Relaxed structures: P63/mmc Ti2AlC(0001) on Fm-3m Cu(100)

5 cells of Ti2AlC(0001) on 6 of Cu(100), with [1-100] along [011]; the film is strained by −0.8% and −4.5% in the plane and +1.5% along its normal. The learned potential PET-MAD placed the film on the substrate, for up to three pairs of terminations. DFT then relaxed up to 6 Å on each side of the interface, with the rest of the substrate held and the rest of the film rigid, and the same atoms of each slab alone.

The interface (10 Al, 10 C, 42 Cu and 20 Ti atoms), relaxed in r2SCAN+rVV10:
82
Lattice="-5.0479 0 0 -2.5239 -7.5718 0 0 0 38.4" pbc="T T F"
Cu -5.048 -5.049 7.107
Cu -2.524 -5.049 7.107
Cu -5.048 -2.525 7.107
Cu -2.524 -2.525 7.107
Cu -5.048 -0.001 7.107
Cu -2.524 -0.001 7.107
Cu -6.311 -6.311 8.825
Cu -3.787 -6.311 8.825
Cu -3.787 -3.787 8.825
Cu -1.263 -3.787 8.825
Cu -3.787 -1.263 8.825
Cu -1.263 -1.263 8.825
Cu -5.047 -7.571 10.603
Cu -2.523 -7.571 10.603
Cu -5.047 -5.047 10.603
Cu -2.523 -5.047 10.603
Cu -5.047 -2.523 10.603
Cu -2.523 -2.523 10.603
Cu -6.31 -6.31 12.357
Cu -3.786 -6.31 12.357
Cu -3.786 -3.786 12.357
Cu -1.262 -3.786 12.357
Cu -3.786 -1.262 12.357
Cu -1.262 -1.262 12.357
Cu -2.529 -7.57 14.13
Cu -5.053 -5.048 14.13
Cu -2.519 -5.049 14.132
Cu -5.057 -2.522 14.129
Cu -2.514 -2.525 14.133
Cu -2.52 -0.001 14.132
Cu -6.31 -6.313 15.901
Cu -3.788 -6.308 15.899
Cu -6.305 -3.788 15.925
Cu -3.79 -3.785 15.872
Cu -3.789 -1.263 15.874
Cu -1.258 -1.26 15.924
Cu -7.554 -7.555 17.688
Cu -5.029 -5.063 17.688
Cu -2.546 -5.028 17.678
Cu -5.006 -2.523 17.697
Cu -2.559 -2.526 17.676
Cu -2.543 -0.022 17.679
Ti -3.821 -7.02 19.869
Ti -6.345 -5.588 19.868
Ti -3.824 -4.009 19.852
Ti -1.294 -2.518 19.886
Ti -3.825 -1.027 19.851
C -5.516 -7.071 21.043
C -2.992 -5.533 21.042
C -5.52 -4.038 21.027
C -0.472 -0.993 21.027
C -2.992 -2.516 21.05
Ti -7.208 -7.064 22.207
Ti -4.685 -5.54 22.207
Ti -2.158 -4.034 22.206
Ti -4.687 -2.516 22.208
Ti -2.158 -0.998 22.207
Al -3.874 -7.056 24.508
Al -6.398 -5.542 24.508
Al -3.874 -4.027 24.508
Al -1.35 -2.513 24.508
Al -3.874 -0.999 24.508
Ti -7.228 -7.055 26.779
Ti -4.704 -5.541 26.779
Ti -2.18 -4.026 26.779
Ti -4.704 -2.512 26.779
Ti -2.18 -0.998 26.779
C -5.537 -7.055 27.949
C -3.013 -5.541 27.949
C -5.537 -4.027 27.949
C -3.013 -2.512 27.949
C -0.489 -0.998 27.949
Ti -3.847 -7.055 29.13
Ti -6.371 -5.541 29.13
Ti -3.847 -4.026 29.13
Ti -1.323 -2.512 29.13
Ti -3.847 -0.998 29.13
Al -7.189 -7.051 31.39
Al -4.665 -5.537 31.39
Al -2.141 -4.022 31.39
Al -4.665 -2.508 31.39
Al -2.141 -0.993 31.39

The strained slab of P63/mmc Ti2AlC(0001) alone (10 Al, 10 C and 20 Ti atoms), relaxed in r2SCAN+rVV10:
40
Lattice="-5.0479 0 0 -2.5239 -7.5718 0 0 0 25.6" pbc="T T F"
Ti -3.811 -7.067 7.026
Ti -6.335 -5.553 7.026
Ti -3.811 -4.038 7.026
Ti -1.287 -2.524 7.026
Ti -3.811 -1.01 7.026
C -5.501 -7.065 8.184
C -2.977 -5.55 8.184
C -5.501 -4.036 8.184
C -2.977 -2.522 8.184
C -0.453 -1.007 8.184
Ti -7.192 -7.065 9.37
Ti -4.668 -5.551 9.37
Ti -2.144 -4.037 9.37
Ti -4.668 -2.522 9.37
Ti -2.144 -1.008 9.37
Al -3.854 -7.062 11.671
Al -6.378 -5.547 11.671
Al -3.854 -4.033 11.671
Al -1.331 -2.519 11.671
Al -3.854 -1.004 11.671
Ti -7.208 -7.061 13.943
Ti -4.685 -5.546 13.943
Ti -2.16 -4.032 13.943
Ti -4.684 -2.518 13.943
Ti -2.16 -1.004 13.943
C -5.518 -7.061 15.113
C -2.994 -5.547 15.113
C -5.518 -4.032 15.113
C -2.994 -2.518 15.113
C -0.47 -1.004 15.113
Ti -3.828 -7.061 16.293
Ti -6.352 -5.546 16.293
Ti -3.828 -4.032 16.293
Ti -1.304 -2.518 16.293
Ti -3.828 -1.003 16.293
Al -7.17 -7.057 18.553
Al -4.646 -5.542 18.553
Al -2.122 -4.028 18.553
Al -4.646 -2.514 18.553
Al -2.122 -0.999 18.553

The interface (10 Al, 10 C, 42 Cu and 20 Ti atoms), relaxed in r2SCAN+rVV10:
82
Lattice="-5.0479 0 0 -2.5239 -7.5718 0 0 0 38.4" pbc="T T F"
Cu -5.048 -5.049 7.186
Cu -2.524 -5.049 7.186
Cu -5.048 -2.525 7.186
Cu -2.524 -2.525 7.186
Cu -5.048 -0.001 7.186
Cu -2.524 -0.001 7.186
Cu -6.311 -6.311 8.904
Cu -3.787 -6.311 8.904
Cu -3.787 -3.787 8.904
Cu -1.263 -3.787 8.904
Cu -3.787 -1.263 8.904
Cu -1.263 -1.263 8.904
Cu -5.047 -7.571 10.681
Cu -2.523 -7.571 10.681
Cu -5.047 -5.047 10.681
Cu -2.523 -5.047 10.681
Cu -5.047 -2.523 10.681
Cu -2.523 -2.523 10.681
Cu -6.31 -6.31 12.435
Cu -3.786 -6.31 12.435
Cu -3.786 -3.786 12.435
Cu -1.262 -3.786 12.435
Cu -3.786 -1.262 12.435
Cu -1.262 -1.262 12.435
Cu -5.044 -7.567 14.225
Cu -5.044 -5.047 14.225
Cu -2.523 -5.05 14.208
Cu -5.042 -2.526 14.214
Cu -2.52 -2.52 14.214
Cu -5.045 -0.003 14.209
Cu -6.325 -6.308 15.985
Cu -3.763 -6.311 16.01
Cu -3.765 -3.8 15.995
Cu -1.265 -3.769 15.983
Cu -3.783 -1.274 15.985
Cu -1.247 -1.247 15.997
Cu -5.073 -7.541 17.763
Cu -5.071 -5.075 17.762
Cu -2.488 -5.003 17.815
Cu -5.024 -2.595 17.789
Cu -2.508 -2.455 17.788
Cu -5.009 -0.042 17.818
Al -6.39 -6.286 19.725
Al -3.863 -4.659 19.824
Al -1.338 -3.373 19.761
Al -3.86 -1.618 19.753
Al -1.341 -0.308 19.833
Ti -4.709 -6.279 22.049
Ti -2.183 -4.777 22.054
Ti -4.711 -3.234 22.053
Ti -2.187 -1.755 22.053
Ti -4.706 -0.215 22.055
C -3.019 -6.283 23.231
C -5.539 -4.766 23.224
C -3.019 -3.258 23.23
C -5.543 -1.735 23.23
C -3.014 -0.226 23.224
Ti -6.373 -6.284 24.398
Ti -3.852 -4.769 24.398
Ti -1.327 -3.257 24.399
Ti -3.85 -1.74 24.399
Ti -1.329 -0.227 24.399
Al -4.666 -6.282 26.695
Al -2.142 -4.767 26.695
Al -4.666 -3.253 26.695
Al -2.142 -1.738 26.695
Al -4.666 -0.224 26.695
Ti -6.359 -6.286 28.97
Ti -3.835 -4.772 28.97
Ti -1.311 -3.257 28.97
Ti -3.835 -1.743 28.97
Ti -1.311 -0.229 28.97
C -3.004 -6.288 30.137
C -5.528 -4.774 30.137
C -3.004 -3.259 30.137
C -5.528 -1.745 30.137
C -3.004 -0.231 30.137
Ti -4.693 -6.288 31.32
Ti -2.169 -4.774 31.32
Ti -4.693 -3.26 31.32
Ti -2.169 -1.745 31.32
Ti -4.693 -0.231 31.32

The strained slab of P63/mmc Ti2AlC(0001) alone (10 Al, 10 C and 20 Ti atoms), relaxed in r2SCAN+rVV10:
40
Lattice="-5.0479 0 0 -2.5239 -7.5718 0 0 0 25.6" pbc="T T F"
Al -6.402 -6.276 7.041
Al -3.878 -4.762 7.041
Al -1.354 -3.248 7.041
Al -3.878 -1.733 7.041
Al -1.355 -0.219 7.041
Ti -4.698 -6.28 9.292
Ti -2.174 -4.765 9.292
Ti -4.698 -3.251 9.291
Ti -2.174 -1.737 9.291
Ti -4.698 -0.222 9.291
C -3.01 -6.28 10.472
C -5.535 -4.766 10.472
C -3.01 -3.251 10.472
C -5.535 -1.737 10.472
C -3.01 -0.223 10.472
Ti -6.37 -6.28 11.635
Ti -3.846 -4.766 11.635
Ti -1.322 -3.252 11.635
Ti -3.846 -1.737 11.635
Ti -1.322 -0.223 11.635
Al -4.668 -6.277 13.928
Al -2.144 -4.763 13.928
Al -4.668 -3.248 13.928
Al -2.144 -1.734 13.928
Al -4.667 -0.22 13.928
Ti -6.36 -6.282 16.203
Ti -3.836 -4.768 16.203
Ti -1.312 -3.253 16.203
Ti -3.836 -1.739 16.203
Ti -1.312 -0.225 16.203
C -3.006 -6.284 17.371
C -5.529 -4.769 17.371
C -3.005 -3.255 17.371
C -5.529 -1.741 17.371
C -3.006 -0.226 17.371
Ti -4.694 -6.284 18.554
Ti -2.17 -4.77 18.554
Ti -4.694 -3.255 18.554
Ti -2.17 -1.741 18.554
Ti -4.694 -0.227 18.554
